Relaxed structures: KVS2O8

In KVS2O8, every K atom was replaced by Rb, Cs or Tl. Each began in the structure of KVS2O8, and the atoms and the lattice relaxed within its symmetry.

KVS2O8 (C2/m), spin-polarized, relaxed in PBEsol (VASP):
{"group": "C2/m", "cell": {"a": 8.25, "b": 5.164, "c": 7.807, "beta": 94.1}, "sites": [["K", "2a", 0, 0, 0], ["O", "4i", 0.1898, 0.5, 0.1273], ["O", "4i", 0.2363, 0, 0.5606], ["O", "8j", 0.0282, 0.266, 0.3205], ["S", "4i", 0.1334, 0.5, 0.2991], ["V", "2c", 0, 0, 0.5]]}

RbVS2O8 (C2/m), spin-polarized, relaxed in PBEsol (VASP):
{"group": "C2/m", "cell": {"a": 8.307, "b": 5.169, "c": 8.131, "beta": 94.76}, "sites": [["O", "4i", 0.1838, 0.5, 0.1409], ["O", "4i", 0.2354, 0, 0.5601], ["O", "8j", 0.0278, 0.2664, 0.3287], ["Rb", "2a", 0, 0, 0], ["S", "4i", 0.1318, 0.5, 0.3071], ["V", "2c", 0, 0, 0.5]]}

CsVS2O8 (C2/m), spin-polarized, relaxed in PBEsol (VASP):
{"group": "C2/m", "cell": {"a": 8.368, "b": 5.182, "c": 8.54, "beta": 95.1}, "sites": [["Cs", "2a", 0, 0, 0], ["O", "4i", 0.1806, 0.5, 0.1578], ["O", "4i", 0.2344, 0, 0.5584], ["O", "8j", 0.0286, 0.267, 0.3381], ["S", "4i", 0.1313, 0.5, 0.317], ["V", "2c", 0, 0, 0.5]]}

TlVS2O8 (C2/m), spin-polarized, relaxed in PBEsol (VASP):
{"group": "C2/m", "cell": {"a": 8.307, "b": 5.164, "c": 8.095, "beta": 94.65}, "sites": [["O", "4i", 0.184, 0.5, 0.1384], ["O", "4i", 0.2351, 0, 0.5613], ["O", "8j", 0.0281, 0.2662, 0.3279], ["S", "4i", 0.1322, 0.5, 0.3057], ["Tl", "2a", 0, 0, 0], ["V", "2c", 0, 0, 0.5]]}

RbVS2O8 (C2/m), held on the lattice of KVS2O8, spin-polarized, relaxed in r2SCAN (VASP):
{"group": "C2/m", "cell": {"a": 8.201, "b": 5.16, "c": 7.81, "beta": 94.28}, "sites": [["O", "4i", 0.1833, 0.5, 0.131], ["O", "4i", 0.2429, 0, 0.5599], ["O", "8j", 0.0206, 0.2688, 0.3218], ["Rb", "2a", 0, 0, 0], ["S", "4i", 0.1274, 0.5, 0.3014], ["V", "2c", 0, 0, 0.5]]}

RbVS2O8 (C2/m), held on the lattice of KVS2O8, spin-polarized, relaxed in PBEsol (VASP):
{"group": "C2/m", "cell": {"a": 8.25, "b": 5.164, "c": 7.807, "beta": 94.1}, "sites": [["O", "4i", 0.1863, 0.5, 0.1293], ["O", "4i", 0.2372, 0, 0.5593], ["O", "8j", 0.0261, 0.2671, 0.3235], ["Rb", "2a", 0, 0, 0], ["S", "4i", 0.1318, 0.5, 0.3017], ["V", "2c", 0, 0, 0.5]]}
